Relaxed surfaces of SiS2 (I-42d)

Miller indices refer to the conventional cell with roughly a = 5.4 Å, c = 8.7 Å. A slab's termination, or an adsorbate's site, needn't be the most stable one. Unless it was free, the lattice is the bulk crystal's, which may come from another functional.

A (110) slab (24 S and 12 Si atoms), relaxed in r2SCAN+rVV10 with the first 12 atoms held:
36
Lattice="5.827 0 0 -0.7064 5.7841 0 0 0 35.1586" pbc="T T F"
S 0.528 2.242 14.585
Si 2.56 2.892 14.682
S 2.959 4.988 14.78
S 3.312 2.096 16.516
Si 2.914 0 16.614
S 0.175 5.134 16.711
S 3.088 5.134 18.448
Si 0 0 18.545
S 0.399 2.096 18.642
S 0.046 4.988 20.379
Si -0.353 2.892 20.476
S 3.442 2.242 20.574
S 0.794 2.073 6.208
S 2.88 4.935 7.044
Si 2.167 2.941 7.267
S 3.403 2.108 8.761
Si 2.911 0.028 8.869
S 0.164 5.18 8.962
S 3.081 5.133 10.703
Si 5.112 5.779 10.815
S 0.402 2.091 10.921
S 0.043 4.987 12.648
S 3.441 2.241 12.848
Si 5.473 2.892 12.751
S 0.528 2.241 22.311
Si 2.56 2.892 22.407
S 2.956 4.987 22.511
S 3.316 2.091 24.238
Si 2.198 5.779 24.343
S 0.167 5.133 24.455
S 3.077 5.18 26.197
Si -0.003 0.028 26.29
S 0.489 2.108 26.398
Si 5.08 2.941 27.892
S -0.033 4.935 28.114
S 3.708 2.073 28.95

A (112) slab (56 S and 28 Si atoms), relaxed in r2SCAN+rVV10 with the first 24 atoms held:
84
Lattice="7.725 0 0 0 11.6541 0 0 0 33.9642" pbc="T T F"
S 5.891 0.046 15.536
S 3.765 2.959 15.536
S 5.891 5.873 15.536
S 3.765 8.786 15.536
S 1.834 0.175 15.682
S 0.097 3.088 15.682
S 1.834 6.002 15.682
S 0.097 8.915 15.682
Si 1.931 2.207 16.332
Si 0 5.121 16.332
Si 1.931 8.034 16.332
Si 0 10.948 16.332
S 2.029 2.606 18.428
S 7.628 5.519 18.428
S 2.029 8.433 18.428
S 7.628 11.347 18.428
S 5.696 2.735 18.574
S 3.96 5.649 18.574
S 5.696 8.562 18.574
S 3.96 11.476 18.574
Si 3.863 1.854 19.224
Si 5.794 4.767 19.224
Si 3.863 7.681 19.224
Si 5.794 10.594 19.224
S 2.042 3.229 6.384
S 5.638 2.945 6.719
Si 5.607 4.964 6.804
S 7.302 6.161 6.827
S 3.629 0.281 7.122
S 4.053 6.272 7.165
S 5.985 9.39 7.174
Si 3.514 2.479 7.466
Si 5.81 7.38 7.887
Si 4.792 10.748 8.426
S 3.784 9.105 9.414
S 3.782 3.255 9.509
S 5.825 0.533 9.621
S 0.105 3.866 9.838
S 1.664 0.839 9.871
S 1.9 6.716 9.929
S 0.17 9.564 9.925
S 5.946 6.819 9.959
Si 1.923 2.878 10.461
Si 0.051 5.878 10.568
Si 2.01 8.77 10.575
Si 7.627 11.562 10.578
S 7.594 0.395 12.645
S 2.05 3.332 12.557
S 7.67 6.183 12.687
S 2.083 9.177 12.651
S 3.938 0.528 12.795
S 5.694 3.438 12.773
S 3.969 6.346 12.811
S 5.71 9.272 12.782
Si 3.853 2.569 13.422
Si 5.811 5.462 13.444
Si 3.894 8.379 13.449
Si 5.769 11.3 13.448
S 3.785 2.27 21.334
S 5.905 5.161 21.303
S 3.725 8.103 21.315
S 5.887 11.057 21.304
S 1.766 5.38 21.444
S 0.041 8.294 21.47
S 1.839 11.123 21.501
S 0.149 2.381 21.676
Si 1.859 7.408 22.113
Si 2.008 1.472 22.217
Si 7.721 4.458 22.191
Si 7.702 10.318 22.166
S 3.927 5.045 23.84
S 1.944 7.826 24.223
S 7.46 10.71 24.245
S 2.339 1.565 24.341
S 7.528 4.982 24.25
S 5.486 8.18 24.263
Si 5.337 10.31 24.536
Si 4.289 0.719 24.617
S 5.874 2.193 24.751
Si 3.799 6.958 24.799
Si 5.58 4.305 24.909
S 4.518 11.072 26.352
S 5.537 5.304 26.846
S 3.767 6.413 26.87

A (310) slab (72 S and 36 Si atoms), relaxed in r2SCAN+rVV10 with the first 42 atoms held:
108
Lattice="9.6763 0 0 -1.8074 15.5771 0 0 0 29.2663" pbc="T T F"
S 0.608 0.915 11.999
Si 6.805 3.894 12.042
S 4.543 8.703 11.999
Si 1.064 11.683 12.042
S 2.342 4.927 12.086
S 6.277 12.715 12.086
S 8.8 4.109 12.775
S 3.058 11.897 12.775
Si 5.476 7.01 12.906
Si -0.266 14.798 12.906
S 6.911 0.175 13.037
S 1.169 7.964 13.037
S 5.659 3.251 13.726
S -0.082 11.04 13.726
Si 2.18 6.231 13.769
S 7.393 7.263 13.813
Si 6.114 14.019 13.769
S 1.651 15.052 13.813
S 4.175 6.445 14.502
S -1.567 14.234 14.502
Si 6.593 1.558 14.633
Si 0.851 9.346 14.633
S 2.285 2.512 14.764
S 6.22 10.3 14.764
Si 3.296 0.779 15.497
S 8.51 1.811 15.54
S 1.034 5.588 15.453
Si 7.231 8.567 15.497
S 2.768 9.6 15.54
S 4.968 13.376 15.453
S 5.291 0.993 16.23
S -0.451 8.782 16.23
Si 1.967 3.894 16.361
Si 5.902 11.683 16.361
S 7.336 4.848 16.491
S 1.594 12.637 16.491
S 2.15 0.136 17.181
Si 8.347 3.115 17.224
S 6.085 7.924 17.181
Si 2.605 10.904 17.224
S 3.884 4.148 17.268
S 7.819 11.937 17.268
S 2.194 6.407 7.042
S 6.177 14.335 6.963
S 1.249 12.689 7.194
S 5.62 0.879 7.834
S -0.113 8.681 7.833
Si -0.533 12.865 7.959
S 3.948 3.569 8.063
S 5.196 5.225 8.135
S 1.699 0.498 8.348
S 5.537 8.181 8.31
Si 7.84 14.756 8.324
Si 3.833 6.832 8.382
S 7.741 11.376 8.45
Si 1.021 7.103 8.71
Si 4.99 14.9 8.682
Si 4.989 2.221 9.37
Si -0.745 9.927 9.438
S 0.723 3.27 9.593
S 4.624 10.992 9.589
S -0.49 6.184 9.938
S 3.497 13.956 9.922
S 2.639 7.489 10
S 6.618 15.274 9.97
Si 1.71 1.512 10.243
Si 5.616 9.217 10.217
S 6.881 2.724 10.253
S 1.144 10.439 10.317
S 3.722 1.569 10.96
S 7.625 9.228 10.966
Si 4.37 12.423 11.144
Si 0.425 4.667 11.157
S 5.811 5.647 11.327
S 0.079 13.434 11.299
S 0.671 3.36 17.939
S 4.601 11.142 17.966
Si 6.973 6.214 18.127
Si 1.28 14.018 18.104
S 2.448 6.929 18.307
S 6.533 14.847 18.303
S 1.539 10.23 18.939
S 7.377 2.482 19.024
Si 3.645 5.311 19.05
Si 7.666 13.184 19.023
S 4.08 1.896 19.26
S 7.909 9.716 19.304
S 3.066 14.18 19.266
S 8.707 6.421 19.399
S 5.66 5.581 19.676
S -0.009 13.42 19.676
Si 2.25 8.409 19.823
Si 8.092 0.658 19.906
Si 4.706 0.334 20.528
Si 8.59 8.208 20.608
S 4.129 8.326 20.801
Si 2.818 2.437 20.87
S 6.837 12.583 20.916
S 2.872 4.615 20.954
Si 6.787 10.414 20.956
S 0.718 2.593 21.12
S 0.096 0.619 21.239
Si 4.488 10.337 21.307
S 6.629 0.345 21.429
S 0.88 8.196 21.437
S 3.285 11.668 22.06
S 3.429 0.843 22.189
S 7.447 8.841 22.33
